Relaxed surfaces of Bi2Fe2O7 (Ima2)

Miller indices refer to the conventional cell with roughly a = 10.1 Å, b = 7.5 Å, c = 7.3 Å. A slab's termination, or an adsorbate's site, needn't be the most stable one. Unless it was free, the lattice is the bulk crystal's, which may come from another functional.

A (110) slab (16 Bi, 16 Fe and 56 O atoms), relaxed in r2SCAN with the first 36 atoms held:
88
Lattice="7.2148 0 0 0 12.5278 0 0 0 25.2185" pbc="T T F"
O 6.954 2.722 10.888
O 3.347 8.985 10.888
O 1.842 1.295 11.222
O 4.771 1.354 11.166
O 1.164 7.618 11.166
O 5.45 7.559 11.222
Bi 0.039 0 11.442
Fe 3.337 0 11.442
Fe 1.402 3.101 11.4
Bi 3.646 6.264 11.442
Fe 6.944 6.264 11.442
Fe 5.009 9.365 11.4
Fe 5.009 3.163 11.484
Fe 1.402 9.427 11.484
O 1.164 4.91 11.717
O 5.45 4.969 11.661
O 1.842 11.233 11.661
O 4.771 11.174 11.717
O 3.347 3.542 11.996
O 6.954 9.806 11.996
O 1.164 2.878 13.223
O 4.771 9.142 13.223
O 5.45 2.807 13.263
O 1.842 9.071 13.263
O 3.438 0.198 13.398
O 7.045 6.462 13.398
O 7.045 0.407 13.68
O 3.438 6.671 13.68
Bi 1.405 5.023 13.993
Bi 5.013 11.287 13.993
Bi 3.646 2.221 14.438
Fe 6.944 2.221 14.438
Bi 0.039 8.485 14.438
Fe 3.337 8.485 14.438
Bi 5.013 5.683 14.883
Bi 1.405 11.946 14.883
O 5.045 4.946 7.246
O 1.438 11.21 7.246
O 0.318 1.898 7.509
O 1.983 4.8 7.47
O 3.926 8.162 7.509
O 5.59 11.064 7.47
O 3.288 1.944 7.686
O 6.895 8.207 7.686
Bi 1.724 0.542 8.051
Bi 5.332 6.806 8.051
Bi 0.29 3.905 8.339
Bi 3.897 10.169 8.339
Fe 3.494 4.242 8.366
Fe 7.101 10.506 8.366
Bi 5.01 1.267 8.833
Bi 1.402 7.531 8.833
O 3.774 6.016 9.26
O 0.166 12.28 9.26
O 6.945 6.119 9.407
O 3.337 12.383 9.407
O 4.756 3.342 9.598
O 1.149 9.606 9.598
O 1.927 3.5 9.701
O 5.535 9.764 9.701
O 1.303 1.529 15.511
O 5.384 1.509 15.509
O 7.091 3.985 15.492
O 3.349 4.322 15.474
O 1.776 7.773 15.509
O 4.911 7.793 15.511
O 3.484 10.249 15.492
O 6.956 10.586 15.474
O 4.817 5.787 17.262
O 1.21 12.051 17.262
O 3.373 0.889 17.398
Fe 1.571 1.338 17.415
Fe 5.144 1.335 17.441
Fe 3.35 4.457 17.382
O 6.981 7.153 17.398
Fe 1.537 7.599 17.441
Fe 5.179 7.602 17.415
Fe 6.957 10.721 17.382
Bi 7.095 4.069 17.634
O 1.984 5.799 17.621
Bi 3.488 10.333 17.634
O 5.592 12.063 17.621
O 1.949 3.121 17.743
O 4.825 3.128 17.738
O 1.218 9.392 17.738
O 5.556 9.385 17.743
O 7.013 1.83 17.839
O 3.406 8.094 17.839

A (310) slab (32 Bi, 32 Fe and 112 O atoms), relaxed in r2SCAN with the first 104 atoms held:
176
Lattice="7.2148 0 0 0 24.5373 0 0 0 29.9192" pbc="T T F"
Bi 5.013 0.163 11.673
O 5.45 3.463 11.682
Bi 1.405 12.432 11.673
O 1.842 15.732 11.682
O 1.164 3.421 11.752
O 4.771 15.69 11.752
Bi 0.039 6.803 11.9
Fe 3.337 6.803 11.9
Bi 3.646 19.072 11.9
Fe 6.944 19.072 11.9
O 1.164 10.184 12.048
O 4.771 22.453 12.048
Bi 1.405 1.174 12.127
O 5.45 10.142 12.118
Bi 5.013 13.442 12.127
O 1.842 22.411 12.118
O 1.842 5.78 12.724
O 5.45 18.049 12.724
O 4.771 5.756 12.802
O 1.164 18.025 12.802
O 3.347 3.441 13.147
O 6.954 15.71 13.147
O 7.045 12.158 13.206
O 3.438 24.426 13.206
O 7.045 0.209 13.35
O 3.438 12.478 13.35
Fe 5.009 4.022 13.408
Bi 3.646 10.204 13.43
Fe 6.944 10.204 13.43
Fe 1.402 16.291 13.408
Bi 0.039 22.473 13.43
Fe 3.337 22.473 13.43
Fe 1.402 4.118 13.451
O 3.438 7.931 13.51
Fe 5.009 16.386 13.451
O 7.045 20.2 13.51
O 6.954 4.699 13.712
O 7.045 8.251 13.654
O 3.347 16.967 13.712
O 3.438 20.52 13.654
O 1.164 2.384 14.058
O 5.45 2.36 14.136
O 1.842 14.628 14.136
O 4.771 14.653 14.058
Bi 5.013 6.966 14.732
O 5.45 10.266 14.741
Bi 1.405 19.235 14.732
O 1.842 22.535 14.741
O 1.164 10.224 14.811
O 4.771 22.493 14.811
Bi 3.646 1.337 14.96
Fe 6.944 1.337 14.96
Bi 0.039 13.606 14.96
Fe 3.337 13.606 14.96
O 4.771 4.719 15.108
O 1.164 16.987 15.108
O 1.842 4.677 15.178
Bi 1.405 7.977 15.187
O 5.45 16.945 15.178
Bi 5.013 20.245 15.187
O 5.45 0.315 15.783
O 1.842 12.583 15.783
O 1.164 0.29 15.861
O 4.771 12.559 15.861
O 3.347 10.244 16.207
O 6.954 22.513 16.207
O 3.438 6.692 16.265
O 7.045 18.96 16.265
O 7.045 7.012 16.409
O 3.438 19.28 16.409
Bi 0.039 4.739 16.49
Fe 3.337 4.739 16.49
Fe 5.009 10.825 16.468
Fe 1.402 10.921 16.511
Bi 3.646 17.007 16.49
Fe 6.944 17.007 16.49
Fe 1.402 23.094 16.468
Fe 5.009 23.189 16.511
O 7.045 2.465 16.57
O 3.438 14.734 16.57
O 3.438 2.785 16.714
O 7.045 15.054 16.714
O 6.954 11.501 16.772
O 3.347 23.77 16.772
O 1.164 9.187 17.118
O 4.771 21.456 17.118
O 5.45 9.163 17.196
O 1.842 21.431 17.196
Bi 1.405 1.5 17.792
O 1.842 4.801 17.801
Bi 5.013 13.769 17.792
O 5.45 17.069 17.801
O 4.771 4.759 17.871
O 1.164 17.027 17.871
Bi 3.646 8.14 18.019
Fe 6.944 8.14 18.019
Bi 0.039 20.409 18.019
Fe 3.337 20.409 18.019
Bi 5.013 2.511 18.247
O 1.842 11.479 18.238
O 4.771 11.521 18.168
Bi 1.405 14.78 18.247
O 5.45 23.748 18.238
O 1.164 23.79 18.168
O 4.269 1.612 6.894
O 4.597 0.635 7.536
O 1.973 0.535 8.118
Bi 0.041 23.876 8.778
Fe 3.136 24.196 8.978
Bi 5.114 6.048 9.092
O 1.547 15.889 9.115
Bi 1.568 18.07 9.122
O 1.926 22.816 9.074
O 0.768 3.173 9.234
O 5.277 3.788 9.168
O 4.475 15.328 9.242
O 4.693 23.269 9.465
O 6.947 9.412 9.811
O 6.886 22.049 10.023
O 6.937 5.577 10.051
O 3.328 9.911 10.113
O 3.272 17.56 10.204
O 3.439 20.903 10.179
Fe 6.897 3.687 10.336
O 3.454 5.509 10.311
Fe 1.547 9.393 10.338
O 7.039 17.626 10.349
Fe 5.067 21.645 10.332
O 3.354 0.813 10.353
Fe 5.158 9.416 10.388
Fe 3.313 15.592 10.372
O 7.18 0.443 10.534
Bi 3.555 3.419 10.488
Bi 7.176 15.593 10.543
Fe 1.628 21.51 10.46
O 4.856 7.578 10.753
O 1.157 19.743 10.774
O 3.224 13.644 10.911
O 1.815 7.679 11.023
O 5.538 20.035 11.088
O 1.93 19.445 18.831
O 5.422 7.264 18.896
O 6.832 1.299 19.008
O 4.764 19.737 19.145
O 1.249 7.365 19.166
Bi 7.162 11.524 19.431
O 3.573 14.5 19.386
Bi 3.568 23.887 19.376
Fe 1.551 5.526 19.531
Fe 5.236 17.97 19.46
Fe 6.92 23.888 19.548
Fe 5.154 5.55 19.581
O 7.062 9.434 19.608
Fe 3.29 11.256 19.584
O 6.962 14.13 19.567
Fe 1.459 17.836 19.587
O 3.432 21.855 19.57
O 7.047 18.577 19.74
O 6.88 21.92 19.715
O 6.935 5.032 19.806
O 3.329 9.366 19.868
O 3.278 17.43 19.896
O 3.34 5.531 20.108
O 1.085 16.211 20.454
O 4.375 11.77 20.685
O 0.868 24.152 20.677
Bi 1.506 8.895 20.827
O 1.67 11.155 20.751
O 5.534 16.664 20.845
Bi 5.176 21.41 20.798
O 5.155 23.591 20.804
Fe 6.743 15.284 20.941
Bi 3.649 15.604 21.141
O 5.579 14.408 21.801
O 0.987 14.317 22.388
O 0.661 13.342 23.035

A (100) slab (16 Bi, 16 Fe and 56 O atoms, net moment 2 μB), relaxed in r2SCAN with the first 50 atoms held:
88
Lattice="7.2148 0 0 0 7.4593 0 0 0 34.4249" pbc="T T F"
O 1.164 4.315 12.016
O 4.771 6.874 12.016
O 5.45 4.324 12.097
O 1.842 6.865 12.097
O 3.438 1.689 12.263
O 7.045 2.04 12.263
Bi 0.039 0 13.268
Fe 3.337 0 13.268
Bi 3.646 3.73 13.268
Fe 6.944 3.73 13.268
O 7.045 5.419 14.274
O 3.438 5.77 14.274
O 1.842 0.595 14.439
O 5.45 3.135 14.439
O 4.771 0.585 14.52
O 1.164 3.145 14.52
O 6.954 1.176 15.784
Fe 1.402 1.812 15.784
Fe 5.009 1.917 15.784
O 3.347 2.554 15.784
Bi 1.405 5.041 15.784
Bi 5.013 6.148 15.784
O 4.771 0.585 17.049
O 1.164 3.145 17.049
O 1.842 0.595 17.13
O 5.45 3.135 17.13
O 7.045 5.419 17.295
O 3.438 5.77 17.295
Bi 0.039 0 18.301
Fe 3.337 0 18.301
Bi 3.646 3.73 18.301
Fe 6.944 3.73 18.301
O 3.438 1.689 19.306
O 7.045 2.04 19.306
O 5.45 4.324 19.471
O 1.842 6.865 19.471
O 1.164 4.315 19.553
O 4.771 6.874 19.553
Bi 5.013 1.311 20.817
Bi 1.405 2.419 20.817
O 3.347 4.905 20.817
Fe 5.009 5.542 20.817
Fe 1.402 5.647 20.817
O 6.954 6.284 20.817
O 1.164 4.315 22.081
O 4.771 6.874 22.081
O 5.45 4.324 22.162
O 1.842 6.865 22.162
O 3.438 1.689 22.328
O 7.045 2.04 22.328
O 6.868 4.909 7.373
O 3.261 6.279 7.373
Bi 3.372 4.223 8.21
Bi 6.979 6.966 8.21
Fe 3.29 0.066 8.576
Fe 6.898 3.663 8.577
O 3.406 1.785 9.112
O 7.014 1.945 9.112
O 1.346 4.013 9.202
O 4.952 7.176 9.202
O 5.287 3.944 9.266
O 1.679 7.243 9.266
O 3.319 5.141 10.16
O 6.925 6.047 10.16
Fe 1.527 5.636 10.72
Fe 5.135 5.553 10.72
Bi 5.077 1.46 10.792
Bi 1.47 2.269 10.792
Bi 0.043 7.382 23.207
Fe 6.886 3.694 23.258
Bi 3.577 3.818 23.307
Fe 3.375 0.015 23.434
O 1.706 0.749 24.351
O 5.405 3.354 24.402
O 3.117 5.759 24.491
O 0.847 3.524 24.734
O 4.704 0.545 24.827
O 7.198 6.069 25.102
Fe 1.394 1.909 25.734
O 3.09 3.029 25.674
Fe 4.884 2.332 25.886
Bi 1.778 5.035 25.936
O 6.749 1.372 26.328
Bi 5.749 6.94 26.362
O 5.412 3.906 27.174
O 2.418 1.013 27.251
O 3.717 1.113 27.374
O 6.655 4.202 27.418

A (001) slab (16 Bi, 16 Fe and 56 O atoms, net moment 2 μB), relaxed in r2SCAN with the first 32 atoms held:
88
Lattice="7.4593 0 0 0 10.065 0 0 0 28.8896" pbc="T T F"
Fe 0 0 12.332
O 4.905 2.516 12.342
Fe 0 5.033 12.332
O 2.554 7.549 12.342
O 1.689 1.006 12.433
O 1.689 4.027 12.433
O 5.77 6.038 12.433
O 5.77 9.059 12.433
Bi 3.73 0 12.641
Bi 3.73 5.033 12.641
O 6.874 1.252 13.766
O 6.874 3.781 13.766
O 0.585 6.284 13.766
O 0.585 8.813 13.766
Bi 1.311 2.516 14.008
Fe 5.542 2.516 14.004
Fe 1.917 7.549 14.004
Bi 6.148 7.549 14.008
O 4.324 1.171 14.445
O 4.324 3.862 14.445
O 3.135 6.203 14.445
O 3.135 8.894 14.445
Fe 3.73 0 15.939
O 6.284 2.516 15.949
Fe 3.73 5.033 15.939
O 1.176 7.549 15.949
O 2.04 1.006 16.04
O 2.04 4.027 16.04
O 5.419 6.038 16.04
O 5.419 9.059 16.04
Bi 0 0 16.248
Bi 0 5.033 16.248
O 4.096 4.553 5.825
O 3.363 5.512 5.825
O 2.125 0.9 8.709
O 2.124 4.13 8.711
O 5.335 5.935 8.711
O 5.334 9.165 8.709
O 6.223 2.516 8.805
O 1.236 7.549 8.805
Bi 0 0 8.979
Fe 3.73 0 9.013
Bi 0 5.033 8.979
Fe 3.73 5.033 9.014
O 4.25 1.281 10.257
Bi 2.316 2.515 10.276
O 4.25 3.752 10.258
O 3.209 6.313 10.258
Bi 5.144 7.55 10.276
O 3.21 8.784 10.257
Fe 5.691 2.516 10.418
Fe 1.768 7.549 10.418
O 6.909 1.132 10.785
O 6.908 3.903 10.785
O 0.551 6.162 10.785
O 0.551 8.933 10.785
O 4.258 1.283 17.389
O 3.201 8.782 17.389
O 4.215 3.873 17.455
O 3.244 6.192 17.455
Bi 2.37 2.445 17.614
Fe 5.636 2.523 17.648
Fe 1.824 7.542 17.648
Bi 5.089 7.62 17.614
O 6.862 3.902 18.114
O 0.597 6.163 18.114
O 6.844 1.102 18.173
O 0.615 8.963 18.173
Bi 3.73 5.033 19.346
Fe 0 0 19.609
O 4.75 2.801 19.552
Fe 0 5.033 19.614
O 2.709 7.264 19.552
O 1.719 1.089 19.874
O 1.698 4.003 19.857
O 5.762 6.062 19.857
O 5.74 8.977 19.874
Bi 3.73 0 20.137
Fe 5.598 2.404 21.018
Fe 1.861 7.662 21.018
O 6.942 1.202 21.109
O 6.798 3.747 21.109
O 0.661 6.318 21.109
O 0.518 8.863 21.109
Bi 1.243 2.531 21.36
Bi 6.216 7.535 21.36
O 4.293 1.426 21.682
O 3.166 8.639 21.682
